Relaxed structures from a DFT study of atomic O adsorbed on Mo(110) precovered with 2.7 CH2CHCH2 per nm²

They can include metastable forms and reference structures, such as a clean host or a free molecule. Learned potentials proposed many of the starting structures, and made any amorphous part.

A slab (C9H15Mo64O), relaxed in rev-vdW-DF2 with the first 32 atoms held:
89
Lattice="10.9074 0 0 -3.6358 10.2836 0 0 0 22.5" pbc="T T F"
Mo 0 0 6
Mo 2.727 0 6
Mo 5.454 0 6
Mo 8.181 0 6
Mo -0.909 2.571 6
Mo 1.818 2.571 6
Mo 4.545 2.571 6
Mo 7.272 2.571 6
Mo -1.818 5.142 6
Mo 0.909 5.142 6
Mo 3.636 5.142 6
Mo 6.363 5.142 6
Mo -2.727 7.713 6
Mo 0 7.713 6
Mo 2.727 7.713 6
Mo 5.454 7.713 6
Mo 0.909 1.285 8.226
Mo 3.636 1.285 8.226
Mo 6.363 1.285 8.226
Mo 9.089 1.285 8.226
Mo 0 3.856 8.226
Mo 2.727 3.856 8.226
Mo 5.454 3.856 8.226
Mo 8.181 3.856 8.226
Mo -0.909 6.427 8.226
Mo 1.818 6.427 8.226
Mo 4.545 6.427 8.226
Mo 7.272 6.427 8.226
Mo -1.818 8.998 8.226
Mo 0.909 8.998 8.226
Mo 3.636 8.998 8.226
Mo 6.363 8.998 8.226
Mo 10.901 0.003 10.445
Mo 4.55 2.584 10.449
Mo 8.154 7.716 10.441
Mo 8.183 -0.001 10.485
Mo 1.827 2.569 10.469
Mo 7.275 2.553 10.468
Mo 9.994 2.561 10.457
Mo -1.799 5.136 10.469
Mo 0.917 5.145 10.496
Mo 6.364 5.144 10.484
Mo 3.625 5.158 10.456
Mo 0 7.711 10.47
Mo 2.756 7.699 10.458
Mo 5.456 7.724 10.473
Mo -0.926 10.279 10.451
Mo 1.812 10.275 10.458
Mo 6.394 1.286 12.642
Mo 0.888 1.374 12.614
Mo 2.804 3.774 12.621
Mo 5.407 3.855 12.592
Mo 7.328 6.432 12.598
Mo -0.984 6.492 12.616
Mo -1.786 9.026 12.632
Mo 0.94 8.98 12.575
Mo 3.553 9.004 12.647
Mo 6.375 8.999 12.643
Mo 3.653 1.247 12.705
Mo 9.206 1.29 12.654
Mo 8.15 3.824 12.725
Mo 0.004 3.912 12.672
Mo 1.805 6.385 12.687
Mo 4.547 6.439 12.743
O 0.336 5.556 13.877
C 6.641 2.953 14.38
C 6.092 7.346 14.386
C -0.326 9.895 14.373
C 2.365 1.914 14.485
H 6.55 1.832 14.642
C 9.109 2.814 14.574
C 3.623 7.489 14.58
H 6.201 8.465 14.649
H -1.343 9.418 14.637
H 1.325 1.49 14.687
H 3.698 8.616 14.732
C 3.448 0.996 14.838
H 9.04 1.694 14.758
H 5.734 3.466 14.795
H 6.996 6.825 14.799
H 0.472 9.235 14.8
C 7.89 3.542 14.874
C 4.843 6.768 14.888
H 2.43 2.92 14.951
H -0.884 3.198 15.052
H 2.708 7.128 15.074
H 4.215 1.266 15.569
H 7.876 4.373 15.583
H 4.857 5.946 15.607

A slab (C9H15Mo64O), relaxed in rev-vdW-DF2 with the first 32 atoms held:
89
Lattice="10.9074 0 0 -3.6358 10.2836 0 0 0 22.5" pbc="T T F"
Mo 0 0 6
Mo 2.727 0 6
Mo 5.454 0 6
Mo 8.181 0 6
Mo -0.909 2.571 6
Mo 1.818 2.571 6
Mo 4.545 2.571 6
Mo 7.272 2.571 6
Mo -1.818 5.142 6
Mo 0.909 5.142 6
Mo 3.636 5.142 6
Mo 6.363 5.142 6
Mo -2.727 7.713 6
Mo 0 7.713 6
Mo 2.727 7.713 6
Mo 5.454 7.713 6
Mo 0.909 1.285 8.226
Mo 3.636 1.285 8.226
Mo 6.363 1.285 8.226
Mo 9.089 1.285 8.226
Mo 0 3.856 8.226
Mo 2.727 3.856 8.226
Mo 5.454 3.856 8.226
Mo 8.181 3.856 8.226
Mo -0.909 6.427 8.226
Mo 1.818 6.427 8.226
Mo 4.545 6.427 8.226
Mo 7.272 6.427 8.226
Mo -1.818 8.998 8.226
Mo 0.909 8.998 8.226
Mo 3.636 8.998 8.226
Mo 6.363 8.998 8.226
Mo 4.55 2.547 10.44
Mo 7.28 2.563 10.443
Mo 5.468 0.002 10.468
Mo 8.185 0.001 10.483
Mo -0.895 2.555 10.466
Mo 1.812 2.58 10.457
Mo -1.816 5.149 10.477
Mo 0.912 5.144 10.489
Mo 3.642 5.138 10.468
Mo 6.37 5.124 10.45
Mo -2.731 7.724 10.451
Mo 0.017 7.702 10.467
Mo 2.727 7.724 10.457
Mo 5.457 7.703 10.456
Mo -0.907 10.275 10.485
Mo 7.26 10.278 10.476
Mo 3.623 1.336 12.595
Mo 6.385 1.283 12.642
Mo 2.817 3.786 12.598
Mo 8.228 3.847 12.611
Mo 5.469 3.88 12.628
Mo 4.5 6.43 12.591
Mo -0.96 6.469 12.628
Mo -1.796 8.94 12.603
Mo 3.679 8.915 12.642
Mo 6.368 9.012 12.644
Mo 0.904 1.272 12.745
Mo 9.061 1.382 12.654
Mo 0.099 3.866 12.676
Mo 1.83 6.378 12.674
Mo 7.252 6.399 12.711
Mo 0.933 9.044 12.726
O 0.374 5.521 13.871
C 4.897 0.475 14.37
C 5.744 5.514 14.363
C -3.079 9.804 14.392
C 8.21 5.321 14.534
H 5.916 0.95 14.639
C -0.397 1.804 14.582
H 5.614 4.397 14.63
C 2.212 8.475 14.565
H 9.471 1.362 14.739
H 8.097 4.193 14.683
H 3.25 8.909 14.735
H 6.808 9.334 14.651
H 4.104 1.155 14.782
H 4.858 6.056 14.79
H -2.287 9.128 14.809
C 0.687 0.891 14.89
C 7.008 6.069 14.853
C 1.128 9.388 14.872
H -1.774 5.661 15.023
H 2.159 7.486 15.048
H -0.352 2.786 15.076
H 1.47 1.154 15.605
H 7.015 6.886 15.579
H 0.339 9.126 15.58

A slab (C9H15Mo64O), relaxed in rev-vdW-DF2 with the first 32 atoms held:
89
Lattice="10.9074 0 0 -3.6358 10.2836 0 0 0 22.5" pbc="T T F"
Mo 0 0 6
Mo 2.727 0 6
Mo 5.454 0 6
Mo 8.181 0 6
Mo -0.909 2.571 6
Mo 1.818 2.571 6
Mo 4.545 2.571 6
Mo 7.272 2.571 6
Mo -1.818 5.142 6
Mo 0.909 5.142 6
Mo 3.636 5.142 6
Mo 6.363 5.142 6
Mo -2.727 7.713 6
Mo 0 7.713 6
Mo 2.727 7.713 6
Mo 5.454 7.713 6
Mo 0.909 1.285 8.226
Mo 3.636 1.285 8.226
Mo 6.363 1.285 8.226
Mo 9.089 1.285 8.226
Mo 0 3.856 8.226
Mo 2.727 3.856 8.226
Mo 5.454 3.856 8.226
Mo 8.181 3.856 8.226
Mo -0.909 6.427 8.226
Mo 1.818 6.427 8.226
Mo 4.545 6.427 8.226
Mo 7.272 6.427 8.226
Mo -1.818 8.998 8.226
Mo 0.909 8.998 8.226
Mo 3.636 8.998 8.226
Mo 6.363 8.998 8.226
Mo 4.547 2.584 10.446
Mo 2.735 7.697 10.423
Mo 8.163 7.706 10.431
Mo 8.195 0.013 10.469
Mo 7.263 2.549 10.46
Mo 1.819 2.564 10.479
Mo 9.986 2.579 10.451
Mo 0.912 5.147 10.493
Mo 6.376 5.134 10.485
Mo -1.801 5.159 10.462
Mo 3.631 5.158 10.466
Mo 0 7.717 10.476
Mo 5.441 7.722 10.491
Mo -0.924 10.277 10.452
Mo 1.835 10.266 10.491
Mo 7.268 10.28 10.472
Mo 6.378 1.343 12.627
Mo 0.861 1.396 12.631
Mo 2.804 3.775 12.623
Mo 5.401 3.88 12.609
Mo 7.247 6.425 12.635
Mo -0.959 6.481 12.613
Mo -1.78 9.011 12.645
Mo 0.954 8.97 12.587
Mo 6.451 8.967 12.613
Mo 3.657 1.239 12.706
Mo 9.132 1.246 12.652
Mo 8.229 3.814 12.701
Mo 0.004 3.867 12.683
Mo 1.806 6.415 12.676
Mo 4.548 6.44 12.655
Mo 3.604 8.987 12.741
O 0.404 5.486 13.852
C 6.68 3.187 14.404
C 5.195 9.7 14.401
C -0.318 9.894 14.38
C 2.375 1.913 14.485
C 8.093 5.269 14.549
C 3.811 7.608 14.614
H -1.338 9.422 14.644
H 1.334 1.493 14.695
H 5.74 3.804 14.658
H 7.161 5.898 14.725
H 6.139 9.087 14.656
H 8.968 0.432 14.848
C 3.46 0.998 14.842
H 4.75 6.992 14.774
H 0.474 9.228 14.808
H 6.555 2.171 14.852
C 7.914 3.852 14.856
C 3.97 9.037 14.882
H 2.443 2.917 14.951
H -1.946 5.717 15.049
H 2.951 7.157 15.13
H 4.218 1.27 15.582
H 8.573 3.359 15.575
H 3.328 9.535 15.612
